Relaxed surfaces of Ni2Ga (P2/m)

Miller indices refer to the conventional cell with roughly a = 4.2 Å, b = 2.6 Å, c = 6.2 Å, beta = 97.7°. A slab's termination, or an adsorbate's site, needn't be the most stable one. Unless it was free, the lattice is the bulk crystal's, which may come from another functional.

A (001) slab (4 Ga and 8 Ni atoms), relaxed in RPBE:
12
Lattice="2.7501 0 0 0 4.2703 0 0 0 24.4901" pbc="T T F"
Ga 0 1.607 6.976
Ni 1.375 3.749 7.161
Ni 1.375 2.147 9.11
Ni 0 0.055 9.159
Ga 0 2.776 11.083
Ni 1.375 0.655 11.29
Ni 1.375 2.856 13.2
Ga 0 0.735 13.408
Ni 0 3.456 15.331
Ni 1.375 1.364 15.38
Ni 1.375 4.032 17.329
Ga 0 1.904 17.514

A (001) slab with H added as an adsorbate (8 Ga, 1 H and 16 Ni atoms), relaxed in RPBE with the first 16 atoms held:
25
Lattice="2.7501 4.2703 0 -2.7501 4.2703 0 0 0 24.4901" pbc="T T F"
Ga 0 1.607 5.726
Ga 0 5.877 5.726
Ni -1.375 3.749 5.911
Ni 1.375 3.749 5.911
Ni 0 0.055 7.909
Ni -1.375 2.147 7.86
Ni 1.375 2.147 7.86
Ni 0 4.325 7.909
Ga 0 2.776 9.833
Ga 0 7.046 9.833
Ni -1.375 4.925 10.04
Ni 1.375 4.925 10.04
Ni -1.375 2.856 11.95
Ni 1.375 2.856 11.95
Ga 0 0.735 12.158
Ga 0 5.005 12.158
Ni 0 3.499 14.123
Ni -1.397 5.647 14.131
Ni 1.397 5.647 14.131
Ni 0 7.722 14.055
Ni -1.464 4.007 16.134
Ni 1.464 4.007 16.134
Ga 0 1.973 16.234
Ga 0 6.047 16.2
H 0 8.292 17.192

A (001) slab with H added as an adsorbate (8 Ga, 1 H and 16 Ni atoms), relaxed in RPBE with the first 16 atoms held:
25
Lattice="2.7501 4.2703 0 -2.7501 4.2703 0 0 0 24.4901" pbc="T T F"
Ga 0 1.607 5.726
Ga 0 5.877 5.726
Ni -1.375 3.749 5.911
Ni 1.375 3.749 5.911
Ni 0 0.055 7.909
Ni -1.375 2.147 7.86
Ni 1.375 2.147 7.86
Ni 0 4.325 7.909
Ga 0 2.776 9.833
Ga 0 7.046 9.833
Ni -1.375 4.925 10.04
Ni 1.375 4.925 10.04
Ni -1.375 2.856 11.95
Ni 1.375 2.856 11.95
Ga 0 0.735 12.158
Ga 0 5.005 12.158
Ni -0.017 3.463 14.084
Ni -1.375 5.644 14.134
Ni 1.375 5.632 14.128
Ni 0.017 7.733 14.084
Ni 1.375 4.029 16.069
Ga 0 1.901 16.231
Ni -1.375 4.032 16.181
Ga 0 6.171 16.231
H -1.375 3.962 17.668

A (001) slab with H added as an adsorbate (8 Ga, 1 H and 16 Ni atoms), relaxed in RPBE with the first 16 atoms held:
25
Lattice="2.7501 4.2703 0 -2.7501 4.2703 0 0 0 24.4901" pbc="T T F"
Ga 0 1.607 5.726
Ga 0 5.877 5.726
Ni -1.375 3.749 5.911
Ni 1.375 3.749 5.911
Ni 0 0.055 7.909
Ni -1.375 2.147 7.86
Ni 1.375 2.147 7.86
Ni 0 4.325 7.909
Ga 0 2.776 9.833
Ga 0 7.046 9.833
Ni -1.375 4.925 10.04
Ni 1.375 4.925 10.04
Ni -1.375 2.856 11.95
Ni 1.375 2.856 11.95
Ga 0 0.735 12.158
Ga 0 5.005 12.158
Ni 0 2.28 14.06
Ni -1.398 4.355 14.132
Ni 1.398 4.355 14.132
Ni 0 6.502 14.129
Ni -1.464 6.005 16.14
Ni 1.464 6.005 16.14
Ga 0 3.967 16.202
Ga 0 8.039 16.236
H 0 1.727 17.198

A (001) slab with CH3 added as an adsorbate (1 C, 8 Ga, 3 H and 16 Ni atoms), relaxed in RPBE with the first 16 atoms held:
28
Lattice="2.7501 4.2703 0 -2.7501 4.2703 0 0 0 24.4901" pbc="T T F"
Ga 0 1.607 5.726
Ga 0 5.877 5.726
Ni -1.375 3.749 5.911
Ni 1.375 3.749 5.911
Ni 0 0.055 7.909
Ni -1.375 2.147 7.86
Ni 1.375 2.147 7.86
Ni 0 4.325 7.909
Ga 0 2.776 9.833
Ga 0 7.046 9.833
Ni -1.375 4.925 10.04
Ni 1.375 4.925 10.04
Ni -1.375 2.856 11.95
Ni 1.375 2.856 11.95
Ga 0 0.735 12.158
Ga 0 5.005 12.158
Ni -0.046 3.485 14.11
Ni 1.375 5.633 14.104
Ni -1.384 5.655 14.135
Ni 0.033 7.746 14.104
Ni 1.378 4.069 16.057
Ga -0.012 1.955 16.177
Ga 0 6.197 16.171
Ni -1.405 4.084 16.375
C -1.469 4.068 18.401
H -2.499 4.214 18.747
H -1.092 3.113 18.788
H -0.838 4.877 18.791

A (001) slab with CH3 added as an adsorbate (1 C, 8 Ga, 3 H and 16 Ni atoms), relaxed in RPBE with the first 16 atoms held:
28
Lattice="2.7501 4.2703 0 -2.7501 4.2703 0 0 0 24.4901" pbc="T T F"
Ga 0 1.607 5.726
Ga 0 5.877 5.726
Ni -1.375 3.749 5.911
Ni 1.375 3.749 5.911
Ni 0 0.055 7.909
Ni -1.375 2.147 7.86
Ni 1.375 2.147 7.86
Ni 0 4.325 7.909
Ga 0 2.776 9.833
Ga 0 7.046 9.833
Ni -1.375 4.925 10.04
Ni 1.375 4.925 10.04
Ni -1.375 2.856 11.95
Ni 1.375 2.856 11.95
Ga 0 0.735 12.158
Ga 0 5.005 12.158
Ni -0.032 3.432 14.111
Ni 1.374 5.634 14.126
Ni -1.373 5.659 14.106
Ni 0.032 7.706 14.107
Ga 0.006 0.793 16.138
Ni 1.379 2.945 16.098
Ga -0.003 5.052 16.142
Ni -1.386 2.947 16.387
C -1.424 3.003 18.401
H -0.655 2.315 18.773
H -1.215 4.009 18.784
H 0.339 6.954 18.755
